Relaxed point defects in FeSi (P213)

Each is one defect in a periodic cell, named by the atoms that it adds and removes. Nearby atoms may have rearranged, and its site needn't be the most stable one. Unless it was free, the lattice is the bulk crystal's, which may come from another functional.

As in place of one Fe atom (AsFe39Si40, net moment 1.6 μB), relaxed in r2SCAN:
80
Lattice="-4.4415 8.7839 -0.07 8.8829 4.3919 -0.035 -4.4415 0.07 -8.9998" pbc="T T T"
As -4.226 0.569 -8.655
Si 2.339 3.914 -8.56
Si -1.851 4.04 -8.562
Si -1.82 8.439 -8.609
Si 2.625 8.437 -8.572
Fe -3.974 9.366 -8.561
Fe -3.992 4.988 -8.516
Fe 0.405 5 -8.513
Si -6.126 8.429 -8.548
Fe 0.479 9.297 -8.536
Fe -0.436 11.652 -7.462
Fe -4.861 2.648 -7.324
Fe -0.459 2.755 -7.303
Fe -4.856 7.095 -7.283
Fe -0.466 7.123 -7.323
Si -2.568 10.599 -7.267
Si 1.83 10.651 -7.295
Si -2.586 6.201 -7.22
Si 1.847 6.212 -7.222
Si -2.555 1.794 -7.132
Si -4.818 4.813 -6.351
Si -4.788 9.269 -6.365
Si -0.368 9.289 -6.405
Si -0.378 4.871 -6.317
Fe -7.07 8.359 -6.267
Fe -2.66 8.354 -6.306
Fe 1.757 8.359 -6.293
Fe -2.678 3.942 -6.24
Fe 1.751 3.95 -6.25
Si 4.089 4.834 -6.196
Fe 2.692 6.146 -5.054
Fe -1.733 10.533 -5.108
Fe 2.697 10.484 -5.111
Fe -1.725 1.732 -4.983
Fe -1.755 6.131 -5.049
Si -4.019 7.041 -5.008
Si 4.86 7.027 -4.995
Si 0.401 7.053 -5.012
Si 0.432 11.423 -5.047
Si 0.42 2.655 -4.937
Si 2.633 12.757 -4.171
Si -1.811 4.027 -4.069
Si 2.632 4.032 -4.076
Si -1.812 8.408 -4.126
Si 2.616 8.389 -4.102
Fe -3.933 9.31 -4.1
Fe 0.453 9.316 -4.061
Fe -3.98 4.927 -4.006
Fe 4.927 4.904 -4.007
Fe 0.477 4.957 -4.026
Fe -0.47 2.741 -2.788
Fe 3.969 2.688 -2.794
Si 1.852 6.213 -2.76
Fe -4.904 7.042 -2.815
Fe -0.482 7.119 -2.823
Fe 3.986 7.097 -2.834
Si 1.829 10.539 -2.764
Si 1.813 1.82 -2.709
Si -2.586 6.188 -2.744
Si 6.256 6.222 -2.74
Si -0.522 0.48 -2.083
Si 4.048 4.848 -1.86
Si -0.381 4.881 -1.866
Si -0.41 9.237 -1.873
Si 4.025 9.16 -1.854
Fe 6.178 3.909 -1.793
Fe 1.789 3.974 -1.78
Fe 1.737 8.303 -1.778
Fe -2.665 3.941 -1.738
Fe -2.788 8.328 -1.727
Fe 7.16 6.022 -0.571
Fe 2.673 6.095 -0.561
Fe 2.666 10.484 -0.583
Si 4.863 11.171 -0.613
Fe 2.589 1.674 -0.479
Si 4.776 2.596 -0.521
Si 0.329 2.844 -0.539
Fe -1.759 6.12 -0.539
Si 0.402 7.02 -0.496
Si 4.849 7.008 -0.522

As in place of one Si atom (AsFe40Si39), relaxed in r2SCAN:
80
Lattice="-4.4415 8.7839 -0.07 8.8829 4.3919 -0.035 -4.4415 0.07 -8.9998" pbc="T T T"
Si -1.819 4.048 -8.581
Si 2.616 4.041 -8.571
Si -6.27 8.432 -8.622
Si -1.825 8.437 -8.61
Si 2.619 8.435 -8.611
Fe -3.989 9.354 -8.557
Fe 0.457 9.353 -8.555
Fe -3.987 0.568 -8.486
Fe -3.978 4.958 -8.532
Fe 0.457 4.963 -8.521
Fe -0.469 11.495 -7.375
Si -2.568 1.805 -7.252
Fe -4.911 2.744 -7.299
Fe -0.467 2.741 -7.299
Si -2.602 6.221 -7.255
Fe -4.912 7.147 -7.34
Fe -0.466 7.134 -7.331
Si -2.605 10.603 -7.286
Si 1.836 10.618 -7.288
Si 1.834 6.216 -7.24
Si 4.028 4.815 -6.369
Si -4.833 4.924 -6.387
Si -4.822 9.266 -6.371
Si -0.386 9.257 -6.37
Fe -2.697 3.948 -6.251
Fe 1.744 3.941 -6.255
Si -0.38 4.873 -6.346
Fe -2.692 8.349 -6.292
Fe -7.133 8.352 -6.294
Fe 1.762 8.361 -6.289
Fe -1.763 6.127 -5.075
Fe 2.675 6.116 -5.071
Fe -1.771 10.518 -5.103
Fe 2.671 10.509 -5.1
Si 0.396 11.43 -5.055
Fe -1.762 1.735 -5.031
Si 0.394 2.65 -4.973
Si -4.047 7.046 -5.017
Si 0.398 7.045 -5.019
As 4.828 7.025 -4.992
Si 2.619 4.011 -4.075
Si -1.776 4.051 -4.056
Si -1.829 8.402 -4.111
Si 2.565 8.416 -4.078
Fe -3.994 9.321 -4.054
Fe 0.437 9.329 -4.051
Si 2.618 12.788 -4.146
Fe -3.986 4.941 -4.015
Fe 0.466 4.934 -4.024
Fe 4.906 4.908 -4.011
Fe -0.467 2.696 -2.791
Fe 3.97 2.7 -2.794
Fe -4.911 7.09 -2.832
Fe -0.468 7.095 -2.834
Fe 3.961 7.113 -2.816
Si 1.833 10.573 -2.778
Si 1.838 1.784 -2.714
Si -2.603 6.188 -2.747
Si 1.839 6.18 -2.737
Si 6.295 6.153 -2.702
Si -0.388 9.222 -1.872
Si 4.061 9.23 -1.864
Si -0.383 0.437 -1.796
Fe -2.683 3.922 -1.761
Fe 1.754 3.916 -1.76
Si -0.374 4.836 -1.842
Si 4.061 4.834 -1.841
Fe -2.692 8.311 -1.795
Fe 1.745 8.315 -1.785
Fe 6.193 3.909 -1.748
Fe -1.764 6.083 -0.57
Fe 2.681 6.089 -0.565
Fe 2.674 10.478 -0.601
Si 4.839 11.399 -0.55
Fe 2.678 1.698 -0.536
Si 0.401 2.61 -0.479
Si 4.836 2.612 -0.476
Fe 7.123 6.085 -0.55
Si 0.399 6.999 -0.511
Si 4.843 7.005 -0.509
